Relaxed structures from a DFT study of interstitial F at the coincidence interface of B20 CoSi(001) with O-terminated α-quartz SiO2(0001)

They can include metastable forms and reference structures, such as a clean host or a free molecule. Learned potentials proposed many of the starting structures, and made any amorphous part.

A periodic cell (Co81FO84Si116, net moment 17.3 μB), relaxed in r2SCAN with the first 53 atoms held:
282
Lattice="8.7644 0 0 -4.3822 17.5288 0 0.4487 0.4788 22.386" pbc="T T T"
Si 4.961 2.106 0.055
Si 5.24 7.024 0.192
Co 1.742 8.999 0.379
Si 0.798 11.449 0.407
Si 0.875 2.585 0.453
Si -3.545 15.672 0.505
Si 0.904 15.664 0.513
Co 1.72 0.313 0.612
Co 6.08 4.742 0.554
Co 1.71 4.808 0.555
Si 0.775 6.864 0.585
Co 6.117 9.206 0.722
Co 1.696 13.531 0.729
Co 6.09 0.322 0.773
Co -2.66 13.545 0.801
Si -0.496 4.602 1.247
Si 8.269 0.207 1.279
Si -0.508 8.976 1.32
Si 3.877 13.313 1.329
Si 3.868 0.141 1.441
Co 3.057 2.437 1.383
Si 3.843 4.599 1.356
Co -1.408 6.84 1.446
Co 3.075 6.915 1.446
Si 3.875 9.056 1.356
Co -1.292 11.284 1.366
Si -0.504 13.457 1.439
Co 7.423 2.461 1.516
Co 2.893 11.208 1.535
Co -1.381 15.606 1.588
Co 3.031 15.618 1.562
Si 5.923 9.866 20.24
Si 1.779 1.91 20.289
Si 1.935 6.838 20.293
Si 1.665 12.05 20.29
Si -2.712 14.77 20.303
Si 1.408 17.558 20.334
Si 5.902 5.007 20.362
O 5.599 11.293 20.96
O 2.257 5.487 21.055
O 2.32 0.68 21.152
O 5.605 1.396 21.216
O 0.958 2.953 21.24
O -2.026 13.551 21.185
O 5.63 6.295 21.336
O 5.339 15.816 21.296
O 1.158 16.252 21.252
O 1.503 8 21.426
O 6.083 8.739 21.401
O 1.635 10.843 21.438
O 1.351 13.187 21.415
O 6.093 3.86 21.544
Si -2.283 12.115 22.076
Co 0.811 1.562 2.698
Si 1.698 3.797 2.696
Si 6.055 3.772 2.719
Co 0.815 5.935 2.717
Co 5.179 5.915 2.669
Si 1.673 8.185 2.691
Si 6.041 8.152 2.742
Co 0.756 10.288 2.695
Co 5.191 1.577 2.755
Co 5.189 10.335 2.781
Si -2.735 12.51 2.773
Si 1.645 12.546 2.794
Co 0.788 14.714 2.848
Co 5.145 14.695 2.8
Si -2.722 16.945 2.781
Si 1.69 16.936 2.812
Si -1.339 5.949 3.534
Si 3.048 5.965 3.542
Si -1.365 10.346 3.536
Si 3.041 1.592 3.556
Si 7.442 1.584 3.583
Co -0.421 3.713 3.623
Co 3.924 3.707 3.616
Co -0.45 8.093 3.626
Co 3.934 8.089 3.627
Si 3.031 10.329 3.569
Si -1.361 14.733 3.645
Si 3.034 14.735 3.628
Co -0.462 12.483 3.673
Co 3.903 12.477 3.697
Co -0.436 16.875 3.715
Co 3.948 16.885 3.69
Co 1.73 0.296 4.931
Co 6.118 0.288 4.949
Co 1.75 4.629 4.884
Co 6.123 4.626 4.88
Si 0.862 6.766 4.93
Si 5.243 6.756 4.931
Co 1.728 9.029 4.886
Co 6.089 9.013 4.893
Co -2.671 13.411 4.938
Co 1.725 13.398 4.947
Si 0.864 2.414 4.967
Si 5.239 2.414 4.963
Si 0.834 11.151 4.955
Si 5.248 11.168 4.973
Si -3.547 15.555 5.023
Si 0.848 15.558 5.062
Si -0.509 4.596 5.741
Si -0.546 8.978 5.742
Si 8.238 0.205 5.846
Co 7.372 2.445 5.826
Si 3.875 4.574 5.755
Co -1.388 6.817 5.779
Co 3 6.813 5.801
Si 3.864 8.952 5.756
Co -1.391 11.226 5.843
Co 2.944 11.245 5.84
Si -0.509 13.358 5.819
Si 3.859 13.371 5.825
Si 3.844 0.206 5.858
Co 3.005 2.425 5.852
Co -1.408 15.631 5.853
Co 2.976 15.622 5.868
Co 0.786 1.536 7.097
Co 5.207 1.505 7.084
Si 1.69 3.745 7.143
Co 0.813 5.895 7.074
Co 5.176 5.892 7.071
Si 1.671 8.109 7.111
Si 6.047 8.134 7.106
Co 0.798 10.244 7.057
Co 5.147 10.285 7.083
Si 6.084 3.736 7.196
Si -2.728 12.529 7.208
Co 0.805 14.676 7.187
Co 5.15 14.7 7.17
Si -2.719 16.931 7.243
Si 1.663 16.938 7.332
Si 1.652 12.469 7.391
Si -1.4 14.646 7.845
Co -0.426 3.771 7.949
Si 3.025 5.946 7.939
Si 7.446 5.986 7.934
Co -0.471 8.09 7.926
Si 3.007 10.276 7.892
Si 2.974 14.7 7.945
Si 7.403 1.531 7.983
Co 3.936 3.72 7.969
Co 3.907 8.054 8.013
Si -1.273 10.391 8.021
Co 3.908 12.455 8.001
Si 3.159 1.582 8.063
Co -0.534 12.568 8.059
Co 3.902 16.915 8.128
Co -0.507 16.821 8.238
Co 6.153 4.727 9.234
Co 1.725 8.925 9.202
Co 6.1 9.054 9.175
Co 1.704 0.441 9.269
Co 1.696 4.645 9.294
Si 0.801 6.827 9.446
Si 5.275 6.827 9.359
Co -2.733 13.378 9.384
Si 0.692 2.442 9.545
Co 0.62 11.068 9.503
Si 5.216 11.124 9.456
Co 1.928 13.416 9.529
Co 1.742 16.017 9.453
Co 5.431 0.898 9.622
Si -2.627 15.741 9.625
Co -0.256 14.54 9.789
Co 7.153 2.683 9.852
Si 4.022 4.742 9.936
Co 2.92 11.078 9.947
Co 4.039 15.019 9.866
Si -0.508 9.104 10.023
Co -1.355 6.986 10.12
Si 3.929 9.075 10.123
Co 3.029 2.512 10.216
Si -0.512 4.732 10.193
Co 2.952 6.712 10.222
Si 3.203 17.677 10.201
Si -1.04 12.355 10.447
Si -0.84 17.652 10.518
Si 4.042 12.883 10.661
Si 1.662 14.819 11.307
Si 5.686 2.189 11.418
Si 1.861 5.167 11.442
O 3.871 8.161 11.565
O 3.784 17.709 11.76
O 0.175 5.005 11.914
Si 1.909 10.785 11.866
O 4.277 2.917 11.982
O 7.012 6.766 11.97
O -1.238 12.101 12.066
O 0.183 14.876 12.075
O -1.125 17.082 12.052
O 4.283 12.858 12.303
O 0.466 10.146 12.411
F 1.642 12.313 12.388
O 2.647 14.886 12.602
O 6.43 1.841 12.843
O 2.484 4.582 12.827
Si -0.824 5.956 12.943
O 2.886 10.101 13
Si 7.804 0.994 13.121
Si 3.574 8.654 13.116
Si -0.493 15.986 13.07
Si -0.573 11.127 13.192
Si 3.586 3.521 13.347
Si 3.571 13.815 13.401
O 0.259 1.951 13.604
O 0.184 6.827 13.839
O 2.693 7.486 13.787
O -1.675 10.175 13.847
O 7.198 4.878 13.883
O 4.881 8.838 14.005
O -1.532 15.199 13.999
O 0.57 16.758 13.991
O 2.842 2.315 14.097
O 4.691 14.7 14.115
O 4.65 4.272 14.259
O 3.089 17.508 14.328
O 0.151 11.972 14.367
O 2.757 12.99 14.518
Si 1.389 2.044 14.77
Si 1.463 7.117 14.767
Si 6.053 9.515 14.865
Si -2.711 14.638 14.944
Si 6.076 4.527 14.979
Si 1.731 17.051 15.073
Si 1.488 12.284 15.224
O 1.459 0.627 15.516
O -2.433 13.134 15.472
O 1.807 5.81 15.645
O 6.52 3.18 15.737
O 6.705 8.294 15.701
O 1.163 8.369 15.726
O 1.104 3.254 15.801
O 2.029 10.89 15.835
O 5.531 10.648 15.9
O 2.075 15.691 15.863
O 5.887 5.759 15.999
O 5.613 0.7 16.068
O -2.896 15.582 16.229
O 1 13.294 16.386
Si 1.435 4.594 16.647
Si 5.852 12.073 16.599
Si 6.135 7.179 16.721
Si 1.488 9.627 16.671
Si -3.009 17.102 16.732
Si 5.984 2.093 16.811
Si 1.487 14.706 16.999
O 4.723 7.673 17.334
O 4.49 12.579 17.314
O 0.11 10.032 17.399
O 4.677 2.695 17.53
O 0.095 4.94 17.486
O 4.345 17.252 17.508
O 2.704 4.415 17.628
O 0.191 15.411 17.624
O 2.622 9.248 17.743
O -1.733 11.913 17.706
O -1.72 17.338 17.671
O 7.174 1.854 17.87
O 7.237 7.007 17.883
O 2.662 14.406 18.069
Si 3.826 8.443 18.432
Si 3.773 3.594 18.522
Si -0.647 10.976 18.453
Si 3.791 13.354 18.548
Si -0.692 16.426 18.513
Si 8.158 0.791 18.59
Si -0.526 5.952 18.584
O 0.687 1.546 19.147
O 4.743 9.519 19.22
O 0.312 17.505 19.164
O 4.757 4.641 19.309
O 0.671 6.763 19.276
O 0.438 11.877 19.255
O 4.939 14.148 19.333
O 3.221 7.391 19.479
O -1.422 10.008 19.493
O 3.049 12.259 19.505
O -1.518 15.477 19.512
O 3.026 2.662 19.575
O 7.342 5.131 19.659
O 2.908 17.555 19.721

A periodic cell (Co81FO84Si116, net moment 19.1 μB), relaxed in r2SCAN with the first 53 atoms held:
282
Lattice="8.7644 0 0 -4.3822 17.5288 0 0.4487 0.4788 22.386" pbc="T T T"
Si 4.961 2.106 0.055
Si 5.24 7.024 0.192
Co 1.742 8.999 0.379
Si 0.798 11.449 0.407
Si 0.875 2.585 0.453
Si -3.545 15.672 0.505
Si 0.904 15.664 0.513
Co 1.72 0.313 0.612
Co 6.08 4.742 0.554
Co 1.71 4.808 0.555
Si 0.775 6.864 0.585
Co 6.117 9.206 0.722
Co 1.696 13.531 0.729
Co 6.09 0.322 0.773
Co -2.66 13.545 0.801
Si -0.496 4.602 1.247
Si 8.269 0.207 1.279
Si -0.508 8.976 1.32
Si 3.877 13.313 1.329
Si 3.868 0.141 1.441
Co 3.057 2.437 1.383
Si 3.843 4.599 1.356
Co -1.408 6.84 1.446
Co 3.075 6.915 1.446
Si 3.875 9.056 1.356
Co -1.292 11.284 1.366
Si -0.504 13.457 1.439
Co 7.423 2.461 1.516
Co 2.893 11.208 1.535
Co -1.381 15.606 1.588
Co 3.031 15.618 1.562
Si 5.923 9.866 20.24
Si 1.779 1.91 20.289
Si 1.935 6.838 20.293
Si 1.665 12.05 20.29
Si -2.712 14.77 20.303
Si 1.408 17.558 20.334
Si 5.902 5.007 20.362
O 5.599 11.293 20.96
O 2.257 5.487 21.055
O 2.32 0.68 21.152
O 5.605 1.396 21.216
O 0.958 2.953 21.24
O -2.026 13.551 21.185
O 5.63 6.295 21.336
O 5.339 15.816 21.296
O 1.158 16.252 21.252
O 1.503 8 21.426
O 6.083 8.739 21.401
O 1.635 10.843 21.438
O 1.351 13.187 21.415
O 6.093 3.86 21.544
Si -2.283 12.115 22.076
Co 0.815 1.562 2.7
Si 1.702 3.8 2.696
Si 6.058 3.775 2.718
Co 0.822 5.939 2.718
Co 5.182 5.92 2.666
Si 1.678 8.19 2.694
Si 6.048 8.161 2.746
Co 0.759 10.291 2.696
Co 5.195 1.579 2.757
Co 5.191 10.341 2.782
Si -2.734 12.514 2.775
Si 1.65 12.552 2.797
Co 5.146 14.701 2.8
Si -2.719 16.949 2.785
Si 1.693 16.938 2.814
Co 0.792 14.716 2.851
Si -1.33 5.958 3.531
Si 3.054 5.976 3.544
Si -1.362 10.353 3.538
Si 3.047 1.598 3.559
Si 7.449 1.591 3.585
Co -0.416 3.716 3.626
Co 3.931 3.712 3.617
Co -0.441 8.104 3.63
Co 3.938 8.101 3.627
Si 3.036 10.337 3.574
Si -1.358 14.739 3.645
Si 3.036 14.741 3.633
Co -0.457 12.486 3.676
Co 3.904 12.483 3.701
Co -0.431 16.882 3.719
Co 3.948 16.891 3.698
Co 1.736 0.307 4.939
Co 1.759 4.635 4.881
Co 6.139 4.633 4.875
Si 0.879 6.781 4.935
Si 5.254 6.773 4.918
Co 1.734 9.044 4.892
Co 6.096 9.029 4.901
Co -2.67 13.421 4.938
Co 6.131 0.302 4.952
Si 0.875 2.422 4.971
Si 5.248 2.421 4.967
Si 0.842 11.159 4.967
Si 5.248 11.175 4.979
Co 1.729 13.405 4.956
Si -3.542 15.565 5.024
Si 0.855 15.569 5.065
Si -0.488 4.611 5.739
Si 3.885 4.597 5.749
Si -0.529 8.997 5.746
Co -1.373 6.837 5.76
Co 3.007 6.839 5.8
Si 3.867 8.969 5.768
Co -1.385 11.231 5.841
Si -0.508 13.372 5.814
Si 3.865 13.382 5.829
Si 3.857 0.219 5.866
Si 8.242 0.217 5.863
Co 3.018 2.431 5.853
Co 7.387 2.455 5.854
Co 2.953 11.25 5.858
Co -1.401 15.647 5.851
Co 2.979 15.637 5.877
Co 5.195 5.935 7.04
Co 5.217 1.517 7.097
Co 0.791 1.559 7.108
Si 1.718 3.763 7.136
Co 0.841 5.91 7.078
Si 1.705 8.137 7.149
Si 6.06 8.158 7.101
Co 0.826 10.255 7.083
Co 5.143 10.298 7.101
Si 6.081 3.764 7.153
Si -2.729 12.542 7.189
Co 0.817 14.689 7.193
Co 5.154 14.722 7.171
Si -2.708 16.947 7.249
Si 1.655 12.495 7.376
Si 1.683 16.956 7.361
Si -1.388 14.664 7.836
Co 3.96 3.752 7.944
Si -1.291 6.043 7.892
Si 3.068 5.97 7.941
Co -0.439 8.131 7.938
Co -0.399 3.753 7.959
Si 3.005 10.309 7.958
Si -1.256 10.412 8.014
Co 3.918 12.476 8.001
Co -0.539 12.578 8.036
Si 2.978 14.698 7.953
Si 3.179 1.615 8.091
Si 7.405 1.553 8.053
Co 3.911 8.093 8.052
Co 3.908 16.934 8.133
Co -0.467 16.838 8.263
Co 6.226 4.77 9.14
Co 6.134 9.069 9.174
Co 1.738 0.429 9.269
Co 1.743 4.673 9.264
Si 5.314 6.82 9.339
Si 0.853 6.854 9.431
Co 1.748 8.96 9.367
Co -2.733 13.4 9.351
Si 5.227 11.129 9.454
Co 0.662 11.152 9.518
Co 1.743 15.992 9.48
Si 0.828 2.479 9.557
Co 1.953 13.388 9.572
Si -2.602 15.747 9.63
Co 5.528 0.931 9.685
Co -0.259 14.521 9.78
Co 7.282 2.745 9.946
Co 4.059 15.056 9.851
Si 4.089 4.739 9.951
Si -0.514 9.127 10.022
Co 2.962 11.088 10.016
Si -0.421 4.846 10.127
Co -1.313 7.01 10.118
Co 3.14 2.604 10.191
Co 2.992 6.721 10.228
Si 4.017 9.052 10.165
Si 3.229 17.555 10.248
Si -1.068 12.353 10.401
Si -0.8 17.654 10.497
Si 4.073 12.926 10.612
Si 1.652 14.742 11.318
Si 1.929 5.126 11.424
Si 1.626 10.041 11.454
Si 5.554 2.004 11.621
O 4.032 8.063 11.583
F 6.361 3.473 11.691
O 3.885 17.637 11.775
O 0.213 4.967 11.869
O 7.116 6.797 11.99
O -1.339 12.062 12.008
O 0.152 14.832 12.05
O -1.06 17.09 12.047
O 4.072 2.536 12.164
O 0.157 9.956 12.249
O 4.335 12.813 12.241
O 2.58 14.728 12.661
O 2.52 4.538 12.819
O 2.492 9.688 12.816
O 6.344 1.435 12.935
Si -0.707 5.968 12.935
Si 3.606 8.562 13.097
Si -0.596 11.122 13.098
Si -0.478 15.958 13.06
Si 7.831 0.819 13.173
Si 3.551 3.451 13.419
Si 3.636 13.727 13.369
O 0.203 1.879 13.667
O 0.439 6.818 13.695
O 4.852 9.226 13.838
O 0.448 12.037 13.92
O 7.325 4.988 13.992
O 2.996 7.361 13.989
O -1.533 15.189 13.992
O 0.611 16.654 14.006
O 4.759 4.218 14.126
O -1.567 10.349 14.096
O 4.718 14.652 14.08
O 2.767 2.423 14.357
O 2.925 12.774 14.45
O 3.192 17.301 14.372
Si 1.618 6.994 14.778
Si 1.294 2.003 14.877
Si 6.023 9.588 14.873
Si -2.697 14.597 14.934
Si 6.118 4.52 14.954
Si 1.569 12.186 15.075
Si 1.776 16.961 15.08
O 1.418 0.551 15.54
O -2.415 13.083 15.453
O 1.819 5.619 15.589
O 6.554 8.22 15.553
O 6.534 3.159 15.708
O 1.915 10.744 15.694
O 1.225 8.188 15.793
O 2.081 15.614 15.899
O 5.672 0.661 16.023
O 0.911 3.138 15.957
O 5.813 5.703 16.013
O 5.502 10.609 16.013
O 1.03 13.2 16.219
O -2.915 15.508 16.235
Si 1.468 9.53 16.65
Si 5.87 12.062 16.626
Si 1.396 4.502 16.683
Si 6.082 7.149 16.674
Si 6.017 2.057 16.78
Si -3.008 17.026 16.753
Si 1.454 14.583 16.96
O 4.697 7.664 17.327
O 4.519 12.583 17.341
O 0.096 9.954 17.387
O 4.719 2.648 17.533
O 0.099 4.977 17.512
O 2.696 4.323 17.624
O 0.146 15.265 17.594
O 4.375 17.171 17.579
O -1.681 17.266 17.637
O 2.636 9.29 17.729
O -1.683 11.911 17.697
O 7.215 1.808 17.826
O 7.237 7.036 17.801
O 2.591 14.282 18.067
Si 3.819 8.454 18.425
Si -0.624 10.938 18.44
Si 3.799 3.546 18.518
Si -0.662 16.35 18.486
Si 8.179 0.766 18.599
Si -0.539 6.006 18.571
Si 3.79 13.328 18.573
O 0.704 1.549 19.132
O 0.366 17.424 19.115
O 4.751 9.515 19.213
O 0.478 11.844 19.215
O 4.765 4.615 19.302
O 0.654 6.806 19.284
O 4.915 14.173 19.338
O 3.208 7.399 19.464
O -1.418 10.007 19.495
O 3.08 12.23 19.548
O -1.507 15.458 19.519
O 3.056 2.628 19.588
O 7.325 5.185 19.642
O 2.922 17.578 19.752

A periodic cell (Co81FO84Si116, net moment 16.6 μB), relaxed in r2SCAN with the first 53 atoms held:
282
Lattice="8.7644 0 0 -4.3822 17.5288 0 0.4487 0.4788 22.386" pbc="T T T"
Si 4.961 2.106 0.055
Si 5.24 7.024 0.192
Co 1.742 8.999 0.379
Si 0.798 11.449 0.407
Si 0.875 2.585 0.453
Si -3.545 15.672 0.505
Si 0.904 15.664 0.513
Co 1.72 0.313 0.612
Co 6.08 4.742 0.554
Co 1.71 4.808 0.555
Si 0.775 6.864 0.585
Co 6.117 9.206 0.722
Co 1.696 13.531 0.729
Co 6.09 0.322 0.773
Co -2.66 13.545 0.801
Si -0.496 4.602 1.247
Si 8.269 0.207 1.279
Si -0.508 8.976 1.32
Si 3.877 13.313 1.329
Si 3.868 0.141 1.441
Co 3.057 2.437 1.383
Si 3.843 4.599 1.356
Co -1.408 6.84 1.446
Co 3.075 6.915 1.446
Si 3.875 9.056 1.356
Co -1.292 11.284 1.366
Si -0.504 13.457 1.439
Co 7.423 2.461 1.516
Co 2.893 11.208 1.535
Co -1.381 15.606 1.588
Co 3.031 15.618 1.562
Si 5.923 9.866 20.24
Si 1.779 1.91 20.289
Si 1.935 6.838 20.293
Si 1.665 12.05 20.29
Si -2.712 14.77 20.303
Si 1.408 17.558 20.334
Si 5.902 5.007 20.362
O 5.599 11.293 20.96
O 2.257 5.487 21.055
O 2.32 0.68 21.152
O 5.605 1.396 21.216
O 0.958 2.953 21.24
O -2.026 13.551 21.185
O 5.63 6.295 21.336
O 5.339 15.816 21.296
O 1.158 16.252 21.252
O 1.503 8 21.426
O 6.083 8.739 21.401
O 1.635 10.843 21.438
O 1.351 13.187 21.415
O 6.093 3.86 21.544
Si -2.283 12.115 22.076
Co 0.814 1.563 2.702
Si 1.703 3.8 2.702
Si 6.057 3.775 2.723
Co 0.821 5.935 2.721
Co 5.18 5.916 2.672
Si 1.677 8.186 2.696
Si 6.044 8.154 2.746
Co 0.758 10.287 2.696
Co 5.193 1.579 2.759
Co 5.188 10.336 2.784
Si -2.736 12.511 2.773
Si 1.647 12.547 2.795
Co 0.79 14.714 2.849
Co 5.144 14.699 2.799
Si -2.72 16.948 2.783
Si 1.69 16.937 2.811
Si -1.332 5.954 3.536
Si -1.363 10.347 3.537
Si 3.045 1.599 3.56
Si 7.446 1.593 3.587
Co -0.415 3.718 3.63
Co 3.926 3.71 3.627
Si 3.052 5.97 3.55
Co -0.443 8.097 3.63
Co 3.936 8.092 3.634
Si 3.031 10.33 3.573
Si -1.361 14.734 3.642
Si 3.033 14.736 3.63
Co -0.458 12.481 3.673
Co 3.901 12.477 3.7
Co -0.435 16.88 3.715
Co 3.946 16.889 3.696
Co 1.736 0.307 4.932
Co 6.125 0.29 4.946
Co 1.765 4.634 4.9
Co 6.136 4.63 4.884
Si 0.875 6.773 4.939
Si 5.249 6.761 4.931
Co 1.731 9.035 4.895
Co 6.093 9.02 4.899
Co -2.674 13.415 4.935
Si 0.877 2.426 4.98
Si 5.248 2.421 4.968
Si 0.837 11.151 4.966
Si 5.244 11.168 4.979
Co 1.726 13.399 4.953
Si -3.545 15.56 5.02
Si 0.85 15.563 5.058
Si -0.533 8.988 5.747
Si 8.242 0.216 5.85
Co 7.38 2.451 5.824
Si -0.495 4.604 5.752
Si 3.887 4.58 5.782
Co -1.375 6.83 5.775
Co 3.002 6.822 5.819
Si 3.86 8.958 5.769
Co -1.388 11.223 5.84
Si -0.511 13.363 5.808
Si 3.86 13.374 5.825
Co -1.405 15.638 5.843
Si 3.85 0.214 5.861
Co 3.02 2.441 5.877
Co 2.947 11.243 5.857
Co 2.973 15.632 5.87
Co 0.796 1.544 7.102
Co 5.216 1.508 7.088
Co 0.847 5.901 7.086
Co 5.191 5.913 7.061
Si 6.052 8.146 7.099
Co 0.817 10.245 7.085
Co 5.134 10.291 7.098
Si 6.091 3.739 7.19
Si 1.726 3.753 7.185
Si 1.698 8.126 7.154
Si -2.736 12.533 7.188
Co 0.815 14.68 7.184
Co 5.148 14.714 7.162
Si -2.716 16.941 7.235
Si 1.668 16.942 7.346
Si 1.651 12.488 7.376
Si -1.397 14.65 7.824
Si -1.278 6.012 7.916
Co -0.445 8.113 7.939
Si 2.976 14.691 7.95
Si 7.413 1.54 7.993
Co -0.402 3.772 7.955
Si 3.063 5.944 7.987
Co 3.894 8.088 8.044
Si 2.995 10.302 7.957
Si -1.266 10.407 8.011
Co 3.911 12.471 7.998
Co -0.543 12.573 8.033
Si 3.183 1.603 8.087
Co 3.978 3.749 8.051
Co 3.903 16.922 8.117
Co -0.504 16.809 8.231
Co 6.208 4.767 9.158
Co 6.119 9.065 9.161
Co 1.712 0.44 9.26
Co 1.733 4.64 9.329
Si 5.303 6.824 9.308
Co -2.735 13.399 9.348
Si 0.813 6.813 9.444
Co 1.723 8.956 9.365
Co 0.652 11.147 9.515
Si 5.218 11.122 9.452
Co 1.745 15.988 9.465
Co 5.457 0.846 9.615
Si 0.699 2.45 9.553
Co 1.942 13.387 9.571
Si -2.604 15.747 9.612
Co -0.259 14.531 9.773
Co 4.056 15.057 9.85
Co 7.106 2.698 9.852
Si -0.532 9.127 10.015
Co 2.95 11.086 10.009
Co -1.327 7.018 10.13
Co 3.041 2.484 10.24
Si -0.513 4.738 10.19
Si 4.165 4.803 10.151
Co 2.925 6.746 10.216
Si 3.998 9.043 10.156
Si 3.218 17.648 10.198
Si -1.063 12.361 10.403
Si -0.829 17.604 10.501
Si 4.068 12.926 10.604
Si 1.662 14.757 11.316
Si 5.654 2.079 11.438
Si 1.849 5.131 11.469
Si 1.614 10.037 11.451
O 4.028 8.066 11.573
F 4.753 4.952 11.697
O 3.816 17.69 11.75
O 0.152 4.972 11.91
O 4.175 2.592 12.045
O 7.126 6.873 11.992
O -1.33 12.071 12.01
O -1.134 17.038 12.038
O 0.179 14.841 12.076
O 4.333 12.813 12.232
O 0.154 9.951 12.257
O 2.621 14.77 12.637
O 6.474 1.82 12.838
O 2.434 4.441 12.827
O 2.499 9.704 12.806
Si -0.758 5.995 12.95
Si 7.845 0.973 13.115
Si 3.6 8.563 13.085
Si -0.595 11.124 13.101
Si -0.476 15.969 13.066
Si 3.586 3.425 13.347
Si 3.659 13.755 13.353
O 0.294 1.926 13.609
O 0.39 6.803 13.745
O 4.841 9.211 13.85
O 7.224 4.993 13.941
O 0.455 12.029 13.923
O 0.607 16.765 13.942
O 2.963 7.357 13.95
O 4.764 14.669 14.047
O -1.583 10.358 14.089
O -1.471 15.189 14.053
O 2.855 2.291 14.225
O 4.688 4.171 14.222
O 3.124 17.475 14.312
O 2.93 12.822 14.437
Si 1.384 1.994 14.818
Si 1.603 7.025 14.781
Si 6.018 9.588 14.873
Si -2.678 14.601 14.945
Si 6.075 4.518 14.966
Si 1.751 17.047 15.045
Si 1.578 12.227 15.068
O 1.42 0.551 15.519
O -2.415 13.084 15.458
O 1.831 5.689 15.638
O 6.561 8.226 15.556
O 6.563 3.185 15.73
O 1.229 8.26 15.749
O 1.944 10.809 15.731
O 2.073 15.684 15.838
O 1.048 3.161 15.883
O 5.634 0.704 16.03
O 5.795 5.714 16.016
O 5.499 10.611 16.014
O 1.027 13.268 16.181
O -2.93 15.512 16.24
Si 1.48 9.571 16.646
Si 5.867 12.063 16.628
Si 1.426 4.518 16.675
Si 6.091 7.153 16.676
Si -3.013 17.039 16.743
Si 6.015 2.087 16.79
Si 1.47 14.647 16.916
O 4.718 7.677 17.345
O 4.516 12.59 17.335
O 0.101 9.975 17.382
O 4.718 2.679 17.538
O 0.101 4.929 17.503
O 2.702 4.357 17.648
O 0.166 15.313 17.576
O 4.366 17.189 17.56
O -1.693 17.278 17.637
O 2.638 9.289 17.725
O -1.69 11.915 17.703
O 7.206 1.816 17.838
O 7.263 7.018 17.781
O 2.618 14.33 18.009
Si 3.821 8.46 18.429
Si -0.629 10.943 18.442
Si 3.795 3.562 18.529
Si -0.667 16.365 18.483
Si 8.175 0.77 18.597
Si -0.529 5.976 18.557
Si 3.785 13.354 18.552
O 0.702 1.546 19.135
O 0.352 17.439 19.127
O 4.74 9.527 19.222
O 0.468 11.845 19.226
O 4.755 4.628 19.316
O 0.663 6.779 19.272
O 4.911 14.181 19.337
O 3.207 7.406 19.468
O -1.422 9.999 19.488
O 3.061 12.263 19.524
O -1.507 15.452 19.505
O 3.054 2.63 19.588
O 7.322 5.176 19.633
O 2.919 17.571 19.746
